Relaxed structures: amorphous Zn60Ga40 oxide

A learned potential made each cell by melting and quenching, and DFT then relaxed it at 0 K.

A cell of the glass, with its volume free (Ga18O54Zn27), relaxed in r2SCAN+rVV10:
99
Lattice="10.5114 0 0 0 10.5114 0 0 0 10.5114" pbc="T T T"
O 3.313 0.594 0.163
O 5.669 1.683 0.218
Zn 7.403 2.515 0.179
Zn 7.632 7.355 0.189
O 1.623 6.729 0.257
Ga 5.214 10.356 0.271
O 4.706 8.601 0.542
O 8.664 1.065 0.729
Zn 10.304 2.384 0.685
Zn 10.369 5.665 0.678
O 4.487 4.707 0.971
Ga 6.095 5.089 1.832
O 6.808 6.759 1.823
Zn 0 9.932 1.825
Ga 2.814 0.729 1.92
O 0.962 1.122 1.876
O 6.993 3.442 1.913
O 9.701 3.724 1.985
O 8.785 9.026 1.959
Zn 5.059 7.628 2.141
O 5.749 0.029 2.229
Zn 1.665 7.425 2.177
Zn 5.615 2.062 2.306
Zn 7.677 10.486 2.299
O 10.367 6.357 2.474
Zn 3.458 4.814 2.682
O 3.722 2.136 2.763
O 3.345 6.865 2.825
O 3.105 9.755 2.972
Ga 8.391 3.048 3.237
Zn 9.333 7.798 3.347
O 0.665 8.767 3.261
O 1.797 4.148 3.351
Ga 0.016 4.767 3.409
Zn 1.041 2.279 3.461
O 5.236 5.189 3.556
O 7.783 1.326 3.678
Zn 4.829 9.876 3.857
O 5.556 8.117 4.296
O 9.984 2.913 4.385
Ga 1.778 9.701 4.4
O 7.949 4.415 4.519
O 2.013 1.041 4.603
O 5.633 2.71 4.595
Ga 3.827 1.959 4.653
Zn 3.79 7.255 4.699
Ga 6.145 4.47 4.953
O 0.075 5.307 5.218
O 8.715 7.882 5.211
Ga 6.774 1.309 5.284
Zn 1.882 4.604 5.403
O 4.855 0.545 5.472
Ga 6.902 8.248 5.515
O 2.788 8.742 5.661
O 2.93 3.026 5.833
O 3.221 5.946 5.907
Ga 9.245 3.818 5.95
O 0.434 9.986 6.014
O 7.257 10.078 5.991
Zn 9.141 9.864 6.209
Zn 1.338 1.685 6.355
Zn 9.795 6.673 6.388
O 7.826 2.343 6.468
O 5.731 4.752 6.753
O 0.012 2.868 7.12
Ga 1.785 9.294 7.132
Zn 3.875 4.012 7.207
O 8.774 5.217 7.177
O 6.59 7.853 7.303
Zn 4.282 0.762 7.444
Ga 2.416 6.406 7.492
O 0.781 7.382 7.547
O 2.358 0.57 7.601
Zn 6.527 3.157 7.746
O 1.996 4.63 7.738
Zn 9.158 1.832 8.125
Zn 5.884 6.199 8.108
O 4.741 2.539 8.171
Ga 6.869 9.477 8.201
O 8.609 10.406 8.227
O 3.897 6.501 8.685
O 5.147 10.015 8.68
Ga 1.014 3.469 8.839
O 2.18 8.861 8.925
O 7.967 3.18 9.028
Ga 8.631 5.069 9.008
Zn 3.995 8.341 9.347
O 0.347 1.736 9.445
Zn 1.709 0.325 9.544
Ga 0.611 7.808 9.546
O 7.003 5.756 9.61
O 10.194 4.36 9.817
O 9.443 6.928 9.839
Zn 4.05 2.581 10.086
O 2.418 3.56 10.126
O 7.269 9.19 10.064
Ga 8.892 10.103 10.109
Zn 3.102 5.409 10.288
O 0.125 9.503 10.329

A cell of the glass, with its volume free (Ga18O54Zn27), relaxed in r2SCAN+rVV10:
99
Lattice="10.7234 0 0 0 10.7234 0 0 0 10.7234" pbc="T T T"
Ga 10.075 0.444 0.014
Ga 3.124 7.818 0.039
Zn 0.467 6.036 0.162
O 8.581 10.115 0.167
Zn 7.077 0.634 0.421
O 10.108 4.439 0.486
O 2.198 1.805 0.612
O 2.338 6.296 0.679
O 10.636 7.846 0.758
O 2.994 9.499 0.818
Zn 8.288 5.03 0.879
Zn 8.726 8.366 0.898
O 5.153 2.547 1.149
O 7.719 6.822 1.29
Ga 5.932 6.965 1.621
Zn 4.772 9.828 1.605
O 10.152 1.206 1.673
Zn 3.477 1.95 2.196
Zn 0.889 2.446 2.245
Zn 3.005 5.411 2.225
O 5.034 5.449 2.173
O 7.243 0.72 2.337
Ga 5.795 3.782 2.342
O 7.649 3.806 2.257
O 5.667 8.474 2.584
Ga 9.003 0.212 2.696
O 2.599 3.594 2.741
Zn 0.013 7.857 2.68
O 8.962 9.084 2.934
O 4.31 0.372 2.977
Ga 5.936 1.072 3.641
O 1.683 1.251 3.58
Ga 8.607 3.339 3.771
O 10.43 3.3 3.756
O 5.255 2.851 3.908
O 9.978 6.474 3.884
Zn 7.12 8.806 3.853
O 2.299 5.799 4.047
O 1.168 8.88 4.009
Zn 2.614 10.433 4.066
Zn 0.525 5.033 4.297
O 9.591 0.509 4.471
Zn 3.304 4.003 4.594
O 7.507 2.082 4.694
Zn 10.22 9.316 4.837
Zn 0.393 1.672 4.88
O 6.92 7.207 4.893
Zn 2.254 7.516 4.882
O 6.374 10.448 4.896
O 7.915 4.566 5.001
Ga 8.5 6.318 4.983
Ga 6.341 3.577 5.399
O 4.898 4.81 5.505
Ga 8.023 0.418 5.607
Zn 5.341 6.644 5.76
O 8.556 9.278 5.799
O 3.319 10.647 5.819
O 3.953 8.002 5.855
Zn 4.942 9.723 6.083
O 0.305 4.636 6.269
O 2.949 3.169 6.491
O 9.144 6.702 6.707
O 1.558 7.132 6.705
O 0.75 1.564 6.821
Zn 2.794 1.177 7.033
O 8.446 1.081 7.232
O 6.183 3.093 7.173
Ga 1.22 3.361 7.155
Ga 0.119 6.177 7.281
Zn 4.421 4.212 7.404
Ga 8.653 8.404 7.422
Ga 3.171 7.48 7.533
O 4.599 6.324 7.812
Zn 10.214 0.49 7.931
O 5.657 9.815 7.88
O 10.127 9.289 8.017
Ga 7.712 2.521 8.086
O 8.84 3.99 8.388
O 7.578 7.638 8.715
Zn 8.255 5.816 8.811
Ga 5.243 0.466 8.999
O 3.437 0.979 8.981
O 1.181 3.654 8.974
O 10.453 6.435 9.063
O 2.494 8.218 9.081
O 4.211 4.043 9.359
Zn 0.435 8.439 9.426
Zn 6.117 8.611 9.425
O 6.635 1.697 9.463
O 9.678 1.736 9.501
Ga 10.162 3.503 9.626
Zn 5.197 5.792 9.57
O 0.786 10.393 9.907
Zn 2.761 3.044 9.989
O 6.885 4.93 10.103
Zn 5.8 3.298 10.238
Ga 2.44 0.17 10.449
O 5.588 10.192 10.568
O 4.988 7.394 10.683

A cell of the glass, with its volume free (Ga18O54Zn27), relaxed in r2SCAN+rVV10:
99
Lattice="10.6235 0 0 0 10.6235 0 0 0 10.6235" pbc="T T T"
Zn 2.43 0.771 0.044
Ga 3.584 3.379 0.061
O 2.576 4.941 0.082
Ga 9.917 1.555 0.155
Ga 5.6 5.467 0.203
O 9.656 6.275 0.204
O 5.971 9.901 0.206
Zn 6.804 2.429 0.386
Ga 8.723 4.724 0.559
O 1.548 8.028 0.721
O 5.274 3.633 0.787
Zn 1.028 4.018 0.821
O 9.404 9.272 0.782
O 4.601 6.956 0.878
O 7.139 5.853 1.118
Zn 7.733 10.308 1.111
O 2.401 2.456 1.186
Zn 8.594 7.523 1.318
Zn 5.699 8.511 1.498
O 1.796 10.44 1.812
O 10.1 1.331 1.965
Zn 0.763 6.935 2.022
O 7.084 1.393 2.168
O 8.633 4.091 2.343
O 7.378 8.696 2.333
O 0.567 4.962 2.431
Zn 4.048 6.876 2.843
Zn 8.727 2.223 2.925
Zn 6.792 4.803 2.874
Ga 3.193 10.044 2.91
Ga 0.375 0.122 3.071
O 4.169 1 3.124
Zn 2.742 2.345 3.081
O 9.681 7.096 3.089
O 4.524 8.829 3.086
O 2.24 6.825 3.521
Ga 5.87 1.53 3.555
Ga 9.631 5.288 3.594
O 5.373 5.854 3.683
Zn 1.872 4.945 3.866
Zn 8.518 8.533 3.879
O 6.168 3.265 4.141
O 1.295 1.399 4.183
O 9.672 10.044 4.186
O 1.992 9.58 4.333
O 3.068 3.663 4.414
O 8.061 5.331 4.617
O 9.043 2.253 4.856
Zn 4.71 4.425 4.941
Zn 5.106 9.293 5.036
O 0.2 4.627 5.064
Zn 6.622 6.544 5.074
Ga 2.19 7.865 5.07
O 6.41 0.657 5.173
Zn 0.277 2.671 5.306
O 6.954 8.428 5.29
Zn 8.473 0.456 5.366
Zn 7.732 3.585 5.403
Ga 2.121 0.401 5.642
O 3.863 7.958 5.767
O 3.917 0.182 6.047
O 0.852 7.259 6.197
O 5.513 5.637 6.449
Ga 5.293 1.252 6.605
O 1.592 2.018 6.707
Ga 0.61 5.48 6.679
O 4.669 3.026 6.854
O 1.137 10.06 6.947
Zn 10.221 8.714 7.008
Ga 7.411 8.635 7.122
O 8.545 10.136 7.078
O 7.432 3.547 7.287
O 2.264 4.798 7.313
Zn 4.632 7.163 7.344
Ga 2.88 3.057 7.507
O 8.718 7.434 7.452
Ga 5.852 4.332 7.726
Zn 0.487 0.961 8.025
O 9.524 1.997 7.983
O 10.085 5.062 8.043
O 5.823 8.614 8.043
Zn 2.169 8.946 8.162
O 5.988 0.818 8.257
Zn 7.965 0.87 8.392
Ga 8.953 3.662 8.487
O 3.21 7.422 8.634
O 0.341 8.356 8.867
Zn 2.779 5.624 8.979
Zn 9.694 6.788 8.993
O 4.963 5.144 9.11
O 3.135 2.361 9.204
Ga 5.213 9.99 9.189
O 3.363 9.926 9.627
O 0.57 0.44 9.942
O 7.651 3.948 9.855
O 8.153 1.135 10.332
O 10.113 3.389 10.491
Zn 3.252 7.973 10.524
Ga 0.332 9.172 10.527

A cell of the glass, with its volume free (Ga18O54Zn27), relaxed in r2SCAN+rVV10:
99
Lattice="10.7749 0 0 0 10.7749 0 0 0 10.7749" pbc="T T T"
Ga 10.463 3.736 0.005
O 8.885 4.738 0.125
O 10.028 1.961 0.426
O 4.688 7.671 0.502
Zn 0.961 0.95 0.582
O 6.253 4.748 0.813
Zn 4.682 5.807 0.807
Zn 2.699 7.985 0.907
Zn 2.772 4.059 0.974
O 3.786 10.419 1.032
O 7.047 9.471 1.087
O 0.877 4.259 1.327
Zn 5.857 2.867 1.367
Zn 0.253 6.216 1.5
O 3.938 2.575 1.614
O 0.777 8.24 1.625
Zn 5.246 9.025 1.712
Ga 9.071 1.894 2.129
Zn 7.807 5.081 2.055
O 7.534 2.893 2.32
O 1.238 0.332 2.434
O 3.445 5.585 2.36
O 9.271 6.251 2.446
O 9.136 0.094 2.487
Ga 2.869 10.271 2.641
Ga 7.866 9.554 2.749
O 3.255 8.476 2.789
Zn 10.742 9.596 2.788
O 10.152 2.716 3.347
Zn 0.726 4.066 3.346
Zn 3.699 2.297 3.466
O 0.946 5.943 3.466
O 6.191 9.221 3.508
O 6.614 5.175 3.746
Ga 2.463 7.03 3.723
O 9.227 8.681 3.827
O 3.762 0.396 3.938
Zn 4.649 5.246 3.881
Ga 10.167 6.96 3.946
Zn 0.621 1.467 4.03
Zn 6.791 3.233 4.235
O 6.427 1.207 4.491
O 1.972 2.9 4.458
Ga 5.366 10.491 4.54
O 1.069 8.107 4.663
O 4.611 3.455 4.813
Zn 7.481 6.277 4.981
O 3.706 6.559 4.982
O 0.273 0.112 5.286
O 9.371 6.043 5.36
Zn 9.515 9.697 5.555
Ga 3.174 3.064 5.923
O 7.857 3.081 5.894
Ga 7.225 1.385 6.165
Zn 4.691 7.621 6.163
O 4.993 9.696 6.241
O 6.727 7.424 6.257
O 8.046 10.55 6.374
O 3.007 1.26 6.529
Ga 1.147 8.156 6.505
Ga 1.31 0.484 6.706
O 10.081 8.429 6.921
Ga 9.956 6.564 7.02
Zn 6.946 9.215 7.095
O 1.982 9.602 7.307
Ga 4.371 0.308 7.374
O 1.041 6.486 7.352
O 5.887 1.329 7.481
Zn 7.953 3.982 7.533
O 2.957 3.717 7.623
O 4.483 6.764 7.899
O 0.558 1.51 8.035
Zn 6.578 6.576 8.045
O 8.717 5.847 8.175
O 6.283 4.7 8.461
Zn 4.33 4.864 8.492
Ga 1.729 2.824 8.726
O 6.444 8.516 8.867
O 8.297 2.702 8.972
O 3.789 10.727 9.101
Zn 9.704 1.206 9.157
Zn 6.885 1.296 9.169
O 0.535 4.108 9.204
Zn 1.761 5.989 9.162
Ga 2.186 9.757 9.177
Zn 4.538 7.959 9.391
O 8.256 10.741 9.38
O 2.523 8.055 9.726
Ga 9.279 6.249 9.915
Zn 7.173 3.972 10.06
Ga 7.614 9.229 10.144
O 0.663 10.278 10.066
O 3.295 5.124 10.154
O 2.319 2.025 10.336
O 0.278 6.573 10.308
O 8.905 7.972 10.353
O 5.637 1.874 10.47
Zn 10.739 8.571 10.626
Ga 3.967 1.18 10.764

A cell of the glass, with its volume free (Ga18O54Zn27), relaxed in r2SCAN+rVV10:
99
Lattice="10.6145 0 0 0 10.6145 0 0 0 10.6145" pbc="T T T"
Zn 4.497 5.753 0.255
O 7.919 0.644 0.494
O 9.562 6.292 0.511
Zn 7.796 2.622 0.598
Ga 3.197 8.328 0.78
Ga 6.819 9.681 0.769
O 2.727 10.124 0.945
O 4.504 2.296 1.086
O 1.676 7.262 1.177
Ga 4.266 0.476 1.317
O 1.235 4.112 1.468
O 10.115 9.153 1.504
Zn 9.917 4.704 1.593
O 0.28 1.312 1.717
O 8.175 3.942 1.975
Zn 1.123 10.185 1.964
Zn 9.02 0.03 2.125
O 4.061 5.344 2.103
O 4.274 8.114 2.271
Zn 1.982 5.667 2.448
O 7.175 9.378 2.518
Zn 4.371 3.468 2.707
Zn 1.272 2.647 2.822
Ga 10.571 7.91 2.814
O 10.535 6.088 2.993
O 4.764 0.164 3.079
Ga 4.958 6.62 3.143
O 6.833 6.638 3.056
O 7.992 1.242 3.211
Ga 7.398 4.877 3.34
O 1.459 8.939 3.516
O 3.003 2.53 3.718
Zn 3.616 9.101 3.814
Ga 6.51 0.328 3.859
O 5.781 4.161 3.941
Ga 7.573 8.145 3.987
Zn 8.88 2.594 4.158
O 9.393 8.441 4.159
O 2.112 5.271 4.335
O 0.242 3.09 4.498
O 8.591 4.487 4.682
Zn 0.061 5.152 4.69
Zn 3.867 1.158 4.781
O 4.547 7.313 4.843
O 6.933 9.569 5.094
O 5.78 1.512 5.187
Zn 2.576 3.678 5.414
Zn 1.172 9.411 5.377
O 3.078 10.137 5.376
Zn 2.895 6.546 5.51
Ga 5.797 3.304 5.628
O 7.647 7.106 5.776
O 9.104 1.462 5.854
Zn 9.488 7.813 6.019
Ga 0.072 2.348 6.245
Zn 8.295 10.362 6.225
Zn 5.882 7.597 6.349
O 4.207 3.555 6.421
O 10.284 6.105 6.423
Zn 8.322 5.327 6.466
O 1.931 7.931 6.543
O 1.834 2.084 6.61
O 10.199 9.546 6.673
O 6.997 3.829 6.974
O 2.348 5.345 7.029
Zn 3.391 9.165 7.096
Zn 8.039 2.263 7.46
O 9.801 3.273 7.581
Ga 1.075 6.521 7.605
O 5.568 6.096 7.749
O 5.191 8.936 7.662
Zn 4.015 4.924 7.776
O 7.43 0.473 7.922
Ga 2.539 1.47 8.21
O 2.229 10.266 8.224
Ga 0.528 9.637 8.314
Zn 5.597 0.039 8.505
O 4.345 1.529 8.631
O 8.44 5.525 8.6
Ga 6.675 4.877 8.732
O 0.459 7.879 8.876
Ga 9.83 4.373 9.04
Zn 5.539 7.664 9.145
O 0.805 5.362 9.31
O 10.268 0.209 9.414
Zn 8.419 10.369 9.406
O 1.698 2.246 9.668
O 6.611 3.211 9.683
O 3.845 4.297 9.686
Ga 4.845 2.733 9.931
O 7.414 8.663 9.918
O 3.808 7.382 9.989
Zn 2.003 4.056 10.298
O 6.311 6.01 10.28
Zn 8.024 6.868 10.315
O 9.615 3.123 10.403
Ga 0.482 6.931 10.448
Ga 0.159 1.65 10.488
O 5.269 10.251 10.607

A cell of the glass, with its volume free (Ga18O54Zn27), relaxed in r2SCAN+rVV10:
99
Lattice="10.7751 0 0 0 10.7751 0 0 0 10.7751" pbc="T T T"
Zn 5.121 8.638 0.039
Ga 0.789 1.54 0.061
Ga 8.344 8.004 0.091
O 3.45 9.57 0.142
Zn 9.555 10.352 0.136
O 2.824 1.779 0.401
Zn 7.908 1.914 0.455
O 0.668 10.551 0.502
O 8.339 3.82 0.589
Zn 4.122 0.53 0.89
Zn 10.281 4.433 0.883
Zn 1.699 9.123 1.017
O 6.698 8.487 1.162
O 2.8 5.024 1.29
O 9.653 8.438 1.271
O 0.587 2.84 1.366
O 5.555 4.763 1.389
O 8.31 0.39 1.66
Zn 2.48 3.089 1.758
Ga 7.272 4.439 1.993
Ga 6.875 10.109 2.127
O 5.265 0.123 2.329
O 1.979 7.8 2.262
Zn 1.639 5.96 2.605
O 10.761 5.047 2.666
Zn 9.657 9.637 2.749
O 6.967 2.783 2.825
Zn 4.276 4.772 2.786
O 7.966 5.87 2.837
Zn 7.021 7.485 3.045
Zn 5.367 1.822 3.283
O 3.667 2.827 3.32
Zn 0.167 3.215 3.418
Zn 8.427 1.774 3.462
O 7.796 9.308 3.554
O 10.211 1.512 3.757
O 0.416 9.841 3.802
Ga 1.493 8.417 3.935
Zn 9.548 5.879 3.986
O 3.14 5.664 4.076
O 5.768 7.191 4.483
O 3.129 8.718 4.734
O 0.563 7.014 4.774
Ga 4.027 7.129 4.914
O 1.508 3.448 4.976
O 9.523 4.123 5.02
O 4.741 1.042 5.106
Ga 3.149 2.279 5.129
Zn 10.691 0.335 5.211
O 7.763 1.764 5.373
O 8.595 7.151 5.373
Zn 8.051 9.168 5.466
Zn 3.618 10.196 5.842
O 2.212 0.789 5.875
Ga 2.566 4.888 5.893
Zn 6.871 6.364 5.892
Ga 8.055 3.497 6.027
O 6.551 4.495 6.007
Ga 6.295 1.004 6.126
Ga 10.241 7.667 6.094
Ga 0.024 3.56 6.283
O 9.819 9.526 6.293
O 3.706 3.486 6.44
O 6.551 9.961 6.374
O 3.562 6.344 6.544
O 10.636 1.7 6.757
O 1.091 4.836 7.139
Zn 5.364 3.774 7.416
O 3.957 9.094 7.526
Ga 1.43 0.966 7.568
O 9.094 3.715 7.604
O 6.389 7.282 7.613
O 6.23 1.914 7.718
Ga 5.831 9.014 7.764
O 10.552 7.324 7.851
Zn 3.277 7.362 8.1
Zn 10.223 9.248 8.335
O 1.205 10.063 8.263
Zn 9.772 2.178 8.52
O 3.705 0.962 8.572
Ga 0.572 5.864 8.62
O 6.509 4.476 8.948
O 1.142 2.149 9.028
Ga 5.514 0.919 9.084
Zn 2.941 9.983 9.1
Ga 6.27 6.29 9.161
Zn 3.001 2.618 9.332
Zn 8.497 4.647 9.416
O 2.081 6.622 9.42
O 5.913 9.896 9.379
O 3.94 4.212 9.469
O 8.754 9.256 9.534
O 10.385 4.946 9.834
O 4.675 6.927 9.907
O 9.581 1.467 10.213
O 7.782 6.443 10.178
Ga 3.318 5.662 10.426
Zn 5.547 3.68 10.526
O 5.943 1.771 10.677
